Relaxed structures from a DFT study of interstitial Co at the Lomer edge dislocation in Ge (Fd-3m)

They can include metastable forms and reference structures, such as a clean host or a free molecule. Learned potentials proposed many of the starting structures, and made any amorphous part.

The defect in the dipole's cell (CoGe560, charge +1, net moment 2 μB), relaxed in r2SCAN:
561
Lattice="19.962 -20.1924 -2.0262 19.9653 20.1924 1.9898 0 0 16.0607" pbc="T T T"
Ge 20.052 -18.038 -0.018
Ge 18.176 -16.551 -0.017
Ge 22.155 -16.591 -0.021
Ge 20.494 -12.272 -0.018
Ge 24.502 -12.272 -0.023
Ge 16.604 -12.221 -0.014
Ge 12.72 -12.035 -0.012
Ge 18.569 -10.789 -0.016
Ge 22.502 -10.82 -0.022
Ge 26.57 -10.848 -0.025
Ge 10.643 -10.725 -0.01
Ge 14.724 -10.719 -0.013
Ge 8.647 -6.767 -0.008
Ge 12.641 -6.765 -0.012
Ge 16.518 -6.605 -0.014
Ge 20.393 -6.491 -0.019
Ge 24.425 -6.453 -0.023
Ge 28.557 -6.308 -0.027
Ge 32.661 -6.309 -0.029
Ge 10.643 -5.469 -0.01
Ge 6.781 -5.261 -0.008
Ge 14.507 -5.261 -0.012
Ge 18.355 -5.055 -0.017
Ge 22.334 -5.034 -0.02
Ge 26.398 -4.958 -0.025
Ge 34.818 -4.959 -0.032
Ge 30.608 -4.777 -0.028
Ge 9.398 -1.309 -0.009
Ge 11.89 -1.309 -0.01
Ge 5.637 -0.821 -0.004
Ge 15.651 -0.82 -0.015
Ge 1.607 -0.747 -0.002
Ge 19.683 -0.747 -0.017
Ge 23.722 -0.697 -0.021
Ge 37.497 -0.696 -0.036
Ge 27.825 -0.561 -0.023
Ge 33.393 -0.56 -0.03
Ge 19.686 -19.445 1.99
Ge 22.335 -15.158 1.988
Ge 18.357 -15.135 1.991
Ge 20.395 -13.698 1.989
Ge 24.424 -13.738 1.984
Ge 16.519 -13.583 1.998
Ge 10.645 -9.418 2.018
Ge 14.665 -9.409 2.012
Ge 18.561 -9.397 1.994
Ge 22.5 -9.368 1.986
Ge 26.57 -9.344 1.982
Ge 30.608 -9.335 1.979
Ge 8.631 -8.095 1.999
Ge 12.657 -8.094 1.996
Ge 16.594 -7.97 1.997
Ge 20.49 -7.918 1.989
Ge 24.501 -7.919 1.984
Ge 28.582 -7.827 1.981
Ge 10.644 -4.17 1.999
Ge 6.87 -3.901 2
Ge 14.419 -3.901 1.996
Ge 18.17 -3.639 1.991
Ge 22.152 -3.601 1.987
Ge 26.265 -3.497 1.983
Ge 34.954 -3.498 1.976
Ge 30.61 -3.242 1.98
Ge 8.872 -2.596 1.998
Ge 12.417 -2.597 1.998
Ge 5.191 -2.217 2.003
Ge 16.097 -2.216 1.992
Ge 20.047 -2.154 1.99
Ge 24.067 -2.112 1.987
Ge 37.149 -2.112 1.972
Ge 28.237 -1.976 1.983
Ge 32.98 -1.976 1.976
Ge 8.276 1.972 2.002
Ge 13.014 1.972 1.995
Ge 4.108 2.112 2.005
Ge 17.183 2.113 1.991
Ge 21.201 2.154 1.987
Ge 25.143 2.21 1.985
Ge 36.075 2.211 1.975
Ge 28.818 2.592 1.98
Ge 32.401 2.592 1.979
Ge 10.644 3.241 1.998
Ge 6.304 3.497 2.001
Ge 14.984 3.496 1.995
Ge 19.097 3.602 1.99
Ge 23.076 3.641 1.987
Ge 26.819 3.896 1.981
Ge 34.399 3.896 1.978
Ge 30.609 4.144 1.98
Co 30.61 6.805 1.977
Ge 8.621 7.828 2
Ge 12.671 7.827 1.997
Ge 16.751 7.92 1.993
Ge 20.76 7.92 1.988
Ge 24.647 7.971 1.984
Ge 28.534 8.156 1.981
Ge 10.645 9.336 1.998
Ge 14.682 9.344 1.995
Ge 18.751 9.371 1.992
Ge 22.684 9.404 1.985
Ge 26.527 9.471 1.983
Ge 24.736 13.588 1.984
Ge 16.83 13.739 1.993
Ge 20.861 13.701 1.989
Ge 22.898 15.137 1.987
Ge 18.919 15.159 1.99
Ge 20.051 -18.037 3.998
Ge 18.175 -16.551 3.999
Ge 22.154 -16.591 3.995
Ge 20.49 -12.272 3.997
Ge 24.501 -12.271 3.992
Ge 16.589 -12.212 4.004
Ge 12.65 -12.078 4.01
Ge 10.644 -10.754 4.019
Ge 14.664 -10.768 4.005
Ge 18.561 -10.792 4.001
Ge 22.499 -10.821 3.994
Ge 26.569 -10.848 3.99
Ge 8.647 -6.768 4.009
Ge 12.641 -6.766 4.006
Ge 16.52 -6.603 4.005
Ge 20.393 -6.491 3.997
Ge 24.425 -6.453 3.992
Ge 28.557 -6.308 3.989
Ge 32.661 -6.309 3.986
Ge 10.643 -5.47 4.006
Ge 6.781 -5.261 4.008
Ge 14.507 -5.261 4.003
Ge 18.356 -5.053 4
Ge 22.334 -5.034 3.995
Ge 26.398 -4.958 3.991
Ge 34.818 -4.959 3.984
Ge 30.608 -4.777 3.987
Ge 9.399 -1.309 4.006
Ge 11.89 -1.309 4.005
Ge 5.637 -0.821 4.011
Ge 15.651 -0.819 4
Ge 1.607 -0.747 4.013
Ge 19.683 -0.747 3.998
Ge 23.722 -0.697 3.995
Ge 37.497 -0.695 3.981
Ge 27.826 -0.561 3.99
Ge 33.393 -0.56 3.982
Ge 7.865 0.557 4.009
Ge 13.423 0.558 4.002
Ge 3.761 0.695 4.013
Ge 17.527 0.696 3.998
Ge 21.566 0.747 3.995
Ge 25.598 0.819 3.995
Ge 35.621 0.82 3.983
Ge 29.363 1.305 3.985
Ge 31.855 1.305 3.983
Ge 10.645 4.777 4.006
Ge 6.436 4.958 4.009
Ge 14.854 4.958 4.002
Ge 18.918 5.035 3.998
Ge 22.896 5.056 3.995
Ge 26.742 5.258 3.982
Ge 34.476 5.258 3.979
Ge 30.611 5.425 4.048
Ge 8.593 6.309 4.007
Ge 12.696 6.309 4.004
Ge 16.826 6.454 4.001
Ge 20.859 6.494 3.997
Ge 24.733 6.609 3.996
Ge 28.603 6.775 3.995
Ge 32.616 6.777 3.991
Ge 14.685 10.849 4.003
Ge 18.755 10.823 4
Ge 22.693 10.796 3.995
Ge 26.589 10.782 4.007
Ge 24.66 12.222 3.995
Ge 16.753 12.273 4.001
Ge 20.763 12.275 3.996
Ge 12.671 12.365 4.004
Ge 19.103 16.592 3.999
Ge 23.084 16.553 3.996
Ge 21.206 18.038 3.995
Ge 19.685 -19.444 6.005
Ge 22.336 -15.158 6.003
Ge 18.359 -15.134 6.006
Ge 20.396 -13.699 6.004
Ge 24.425 -13.738 5.999
Ge 16.521 -13.584 6.011
Ge 10.644 -9.416 6.022
Ge 14.661 -9.423 6.01
Ge 18.56 -9.398 6.008
Ge 22.499 -9.369 6.001
Ge 26.569 -9.344 5.998
Ge 30.608 -9.335 5.995
Ge 8.627 -8.099 6.016
Ge 12.659 -8.098 6.012
Ge 16.587 -7.979 6.008
Ge 20.488 -7.918 6.005
Ge 24.5 -7.92 5.999
Ge 28.582 -7.827 5.996
Ge 10.644 -4.17 6.014
Ge 6.87 -3.901 6.015
Ge 14.42 -3.9 6.011
Ge 18.17 -3.638 6.007
Ge 22.152 -3.601 6.003
Ge 26.266 -3.496 5.998
Ge 34.952 -3.496 5.991
Ge 30.61 -3.241 5.995
Ge 8.872 -2.596 6.013
Ge 12.417 -2.598 6.013
Ge 5.192 -2.217 6.018
Ge 16.097 -2.216 6.008
Ge 20.047 -2.154 6.006
Ge 24.067 -2.113 6.003
Ge 37.149 -2.112 5.988
Ge 28.238 -1.974 5.998
Ge 32.979 -1.973 5.992
Ge 8.275 1.972 6.017
Ge 13.014 1.972 6.01
Ge 4.107 2.112 6.021
Ge 17.183 2.113 6.006
Ge 21.202 2.155 6.003
Ge 25.152 2.219 5.999
Ge 36.067 2.221 5.989
Ge 28.821 2.581 5.996
Ge 32.399 2.578 5.995
Ge 10.644 3.241 6.013
Ge 6.304 3.497 6.017
Ge 14.984 3.496 6.01
Ge 19.098 3.602 6.006
Ge 23.078 3.641 6.004
Ge 26.831 3.905 5.998
Ge 34.387 3.905 5.994
Ge 8.62 7.828 6.015
Ge 12.671 7.827 6.012
Ge 16.753 7.921 6.009
Ge 20.764 7.921 6.004
Ge 24.664 7.98 6.002
Ge 28.604 8.113 6.003
Ge 10.645 9.336 6.013
Ge 14.683 9.344 6.01
Ge 18.753 9.371 6.007
Ge 22.692 9.401 6.001
Ge 26.589 9.423 6
Ge 24.734 13.59 6.003
Ge 16.83 13.739 6.009
Ge 20.86 13.702 6.005
Ge 22.896 15.138 6.004
Ge 18.919 15.159 6.006
Ge 30.611 4.13 6.055
Ge 20.051 -18.037 8.013
Ge 18.174 -16.551 8.013
Ge 22.154 -16.591 8.01
Ge 20.49 -12.271 8.012
Ge 24.501 -12.271 8.007
Ge 16.588 -12.211 8.017
Ge 12.66 -12.081 8.019
Ge 10.644 -10.764 8.02
Ge 14.665 -10.763 8.017
Ge 18.561 -10.793 8.015
Ge 22.499 -10.821 8.009
Ge 26.569 -10.848 8.005
Ge 8.645 -6.768 8.022
Ge 12.643 -6.766 8.018
Ge 16.517 -6.608 8.017
Ge 20.393 -6.491 8.011
Ge 24.425 -6.453 8.007
Ge 28.557 -6.308 8.003
Ge 32.661 -6.309 8.001
Ge 10.643 -5.473 8.02
Ge 6.78 -5.261 8.022
Ge 14.508 -5.261 8.018
Ge 18.353 -5.057 8.014
Ge 22.333 -5.034 8.011
Ge 26.397 -4.958 8.005
Ge 34.818 -4.959 7.998
Ge 30.608 -4.777 8.002
Ge 9.398 -1.309 8.021
Ge 11.89 -1.309 8.02
Ge 5.637 -0.821 8.026
Ge 15.651 -0.819 8.015
Ge 1.606 -0.746 8.028
Ge 19.683 -0.746 8.013
Ge 23.723 -0.694 8.009
Ge 37.495 -0.693 7.994
Ge 27.824 -0.562 8.007
Ge 33.395 -0.562 8.001
Ge 7.865 0.557 8.024
Ge 13.423 0.558 8.017
Ge 3.762 0.695 8.028
Ge 17.527 0.696 8.014
Ge 21.566 0.748 8.01
Ge 25.599 0.822 8.008
Ge 35.619 0.823 7.997
Ge 29.361 1.301 8.008
Ge 31.856 1.301 8.007
Ge 10.645 4.777 8.021
Ge 6.436 4.959 8.024
Ge 14.854 4.958 8.017
Ge 18.917 5.035 8.013
Ge 22.895 5.058 8.01
Ge 26.743 5.265 8.006
Ge 34.475 5.265 8.002
Ge 30.61 5.49 8.02
Ge 8.593 6.309 8.022
Ge 12.696 6.309 8.02
Ge 16.826 6.454 8.016
Ge 20.857 6.494 8.012
Ge 24.731 6.608 8.008
Ge 28.605 6.773 8.006
Ge 32.614 6.774 8.003
Ge 14.685 10.848 8.018
Ge 18.756 10.822 8.015
Ge 22.694 10.796 8.009
Ge 26.592 10.767 8.007
Ge 24.666 12.213 8.006
Ge 16.753 12.272 8.016
Ge 20.764 12.274 8.011
Ge 12.671 12.365 8.019
Ge 19.103 16.592 8.014
Ge 23.084 16.554 8.012
Ge 21.206 18.038 8.011
Ge 19.685 -19.444 10.02
Ge 22.336 -15.158 10.018
Ge 18.359 -15.133 10.021
Ge 20.396 -13.699 10.018
Ge 24.425 -13.738 10.014
Ge 16.521 -13.584 10.023
Ge 10.644 -9.415 10.018
Ge 14.661 -9.423 10.024
Ge 18.56 -9.398 10.022
Ge 22.499 -9.368 10.016
Ge 26.57 -9.343 10.013
Ge 30.608 -9.335 10.01
Ge 8.627 -8.099 10.028
Ge 12.659 -8.098 10.025
Ge 16.587 -7.979 10.024
Ge 20.488 -7.919 10.02
Ge 24.5 -7.919 10.015
Ge 28.582 -7.827 10.011
Ge 10.644 -4.17 10.027
Ge 6.87 -3.901 10.03
Ge 14.42 -3.9 10.026
Ge 18.17 -3.638 10.019
Ge 22.152 -3.599 10.017
Ge 26.265 -3.497 10.013
Ge 34.954 -3.498 10.007
Ge 30.61 -3.243 10.01
Ge 8.872 -2.596 10.028
Ge 12.417 -2.597 10.027
Ge 5.191 -2.217 10.034
Ge 16.097 -2.216 10.023
Ge 20.047 -2.153 10.02
Ge 24.068 -2.111 10.017
Ge 37.148 -2.11 10.003
Ge 28.237 -1.977 10.013
Ge 32.98 -1.978 10.006
Ge 8.275 1.972 10.032
Ge 13.014 1.972 10.025
Ge 4.107 2.112 10.036
Ge 17.183 2.113 10.021
Ge 21.202 2.155 10.018
Ge 25.152 2.218 10.016
Ge 36.067 2.219 10.005
Ge 28.833 2.597 10.01
Ge 32.385 2.596 10.009
Ge 10.644 3.241 10.028
Ge 6.304 3.497 10.032
Ge 14.984 3.496 10.025
Ge 19.098 3.602 10.021
Ge 23.079 3.641 10.018
Ge 26.83 3.901 10.012
Ge 34.387 3.902 10.008
Ge 30.609 4.165 10.01
Ge 8.62 7.828 10.03
Ge 12.671 7.828 10.027
Ge 16.753 7.921 10.024
Ge 20.764 7.921 10.019
Ge 24.665 7.981 10.014
Ge 28.595 8.109 10.012
Ge 10.645 9.336 10.028
Ge 14.683 9.344 10.026
Ge 18.753 9.371 10.022
Ge 22.692 9.4 10.016
Ge 26.588 9.427 10.013
Ge 24.737 13.584 10.014
Ge 16.83 13.739 10.023
Ge 20.861 13.701 10.02
Ge 22.899 15.134 10.017
Ge 18.92 15.159 10.021
Ge 20.051 -18.038 12.028
Ge 18.175 -16.551 12.027
Ge 22.154 -16.591 12.025
Ge 20.49 -12.272 12.027
Ge 24.5 -12.271 12.022
Ge 16.589 -12.212 12.029
Ge 12.65 -12.078 12.027
Ge 10.644 -10.754 12.022
Ge 14.663 -10.768 12.03
Ge 18.561 -10.792 12.029
Ge 22.499 -10.82 12.024
Ge 26.569 -10.848 12.02
Ge 8.646 -6.767 12.035
Ge 12.641 -6.766 12.031
Ge 16.52 -6.602 12.028
Ge 20.393 -6.491 12.026
Ge 24.425 -6.453 12.022
Ge 28.557 -6.308 12.019
Ge 32.661 -6.309 12.016
Ge 10.643 -5.47 12.035
Ge 6.781 -5.261 12.037
Ge 14.507 -5.261 12.033
Ge 18.356 -5.053 12.027
Ge 22.334 -5.033 12.025
Ge 26.398 -4.958 12.021
Ge 34.818 -4.958 12.014
Ge 30.608 -4.777 12.018
Ge 9.399 -1.309 12.036
Ge 11.89 -1.309 12.035
Ge 5.637 -0.821 12.042
Ge 15.651 -0.819 12.03
Ge 1.607 -0.747 12.043
Ge 19.683 -0.747 12.028
Ge 23.723 -0.694 12.025
Ge 37.495 -0.693 12.011
Ge 27.824 -0.562 12.02
Ge 33.395 -0.562 12.012
Ge 7.865 0.557 12.039
Ge 13.423 0.558 12.032
Ge 3.761 0.695 12.043
Ge 17.527 0.696 12.028
Ge 21.566 0.748 12.025
Ge 25.599 0.822 12.024
Ge 35.619 0.824 12.012
Ge 29.361 1.301 12.013
Ge 31.856 1.301 12.011
Ge 10.645 4.777 12.036
Ge 6.436 4.959 12.04
Ge 14.854 4.958 12.033
Ge 18.917 5.035 12.028
Ge 22.895 5.058 12.024
Ge 26.743 5.265 12.018
Ge 34.475 5.265 12.014
Ge 30.61 5.489 12
Ge 8.593 6.309 12.037
Ge 12.696 6.309 12.035
Ge 16.826 6.454 12.031
Ge 20.857 6.494 12.027
Ge 24.731 6.608 12.02
Ge 28.605 6.773 12.018
Ge 32.613 6.774 12.014
Ge 14.685 10.849 12.033
Ge 18.755 10.823 12.03
Ge 22.694 10.795 12.023
Ge 26.592 10.768 12.02
Ge 24.666 12.214 12.022
Ge 16.753 12.273 12.031
Ge 20.764 12.274 12.026
Ge 12.671 12.365 12.035
Ge 19.102 16.594 12.028
Ge 23.084 16.554 12.024
Ge 21.206 18.039 12.025
Ge 19.686 -19.445 14.035
Ge 22.335 -15.158 14.033
Ge 18.357 -15.135 14.036
Ge 20.394 -13.698 14.034
Ge 24.424 -13.738 14.029
Ge 16.519 -13.583 14.035
Ge 10.645 -9.418 14.023
Ge 14.665 -9.409 14.023
Ge 18.561 -9.397 14.036
Ge 22.5 -9.369 14.031
Ge 26.57 -9.344 14.028
Ge 30.608 -9.335 14.025
Ge 8.631 -8.095 14.045
Ge 12.657 -8.094 14.041
Ge 16.594 -7.97 14.036
Ge 20.49 -7.917 14.034
Ge 24.5 -7.919 14.03
Ge 28.582 -7.827 14.026
Ge 10.644 -4.17 14.042
Ge 6.87 -3.901 14.045
Ge 14.42 -3.901 14.041
Ge 18.17 -3.638 14.035
Ge 22.152 -3.601 14.032
Ge 26.266 -3.496 14.029
Ge 34.952 -3.496 14.022
Ge 30.61 -3.241 14.025
Ge 8.872 -2.596 14.043
Ge 12.417 -2.597 14.043
Ge 5.191 -2.217 14.049
Ge 16.097 -2.216 14.038
Ge 20.047 -2.154 14.036
Ge 24.067 -2.113 14.032
Ge 37.149 -2.112 14.017
Ge 28.238 -1.973 14.028
Ge 32.979 -1.973 14.022
Ge 8.275 1.972 14.047
Ge 13.014 1.972 14.04
Ge 17.183 2.113 14.036
Ge 21.202 2.154 14.033
Ge 25.152 2.219 14.032
Ge 36.067 2.221 14.021
Ge 28.821 2.581 14.024
Ge 32.399 2.577 14.024
Ge 10.644 3.241 14.043
Ge 6.304 3.497 14.047
Ge 14.984 3.496 14.04
Ge 19.098 3.602 14.036
Ge 23.078 3.64 14.032
Ge 26.83 3.905 14.026
Ge 34.387 3.905 14.022
Ge 30.611 4.129 13.964
Ge 8.62 7.828 14.045
Ge 12.671 7.828 14.042
Ge 16.753 7.921 14.039
Ge 20.764 7.921 14.033
Ge 24.664 7.98 14.027
Ge 28.604 8.114 14.02
Ge 10.645 9.336 14.044
Ge 14.683 9.345 14.041
Ge 18.753 9.371 14.037
Ge 22.692 9.401 14.03
Ge 26.589 9.423 14.026
Ge 24.734 13.59 14.025
Ge 16.83 13.739 14.039
Ge 20.86 13.702 14.034
Ge 22.896 15.138 14.031
Ge 18.919 15.159 14.035
Ge 4.107 2.112 14.051
Ge 13.423 0.558 16.047
Ge 17.527 0.696 16.044
Ge 21.566 0.748 16.04
Ge 25.598 0.819 16.037
Ge 35.621 0.82 16.026
Ge 29.362 1.304 16.035
Ge 31.855 1.304 16.035
Ge 14.854 4.958 16.048
Ge 18.918 5.035 16.043
Ge 22.896 5.056 16.039
Ge 26.742 5.258 16.042
Ge 34.476 5.258 16.037
Ge 30.61 5.425 15.971
Ge 12.696 6.309 16.05
Ge 16.826 6.454 16.046
Ge 20.858 6.494 16.042
Ge 24.733 6.609 16.032
Ge 28.602 6.775 16.028
Ge 32.616 6.776 16.025
Ge 14.685 10.848 16.048
Ge 18.755 10.823 16.045
Ge 22.692 10.796 16.037
Ge 26.589 10.782 16.019
Ge 24.66 12.222 16.034
Ge 16.753 12.272 16.046
Ge 20.763 12.275 16.041
Ge 12.671 12.365 16.05
Ge 19.103 16.592 16.044
Ge 23.084 16.553 16.04
Ge 21.206 18.038 16.041
Ge 7.865 0.557 16.055
Ge 3.762 0.695 16.058
Ge 10.645 4.777 16.051
Ge 6.436 4.958 16.055
Ge 8.593 6.309 16.053
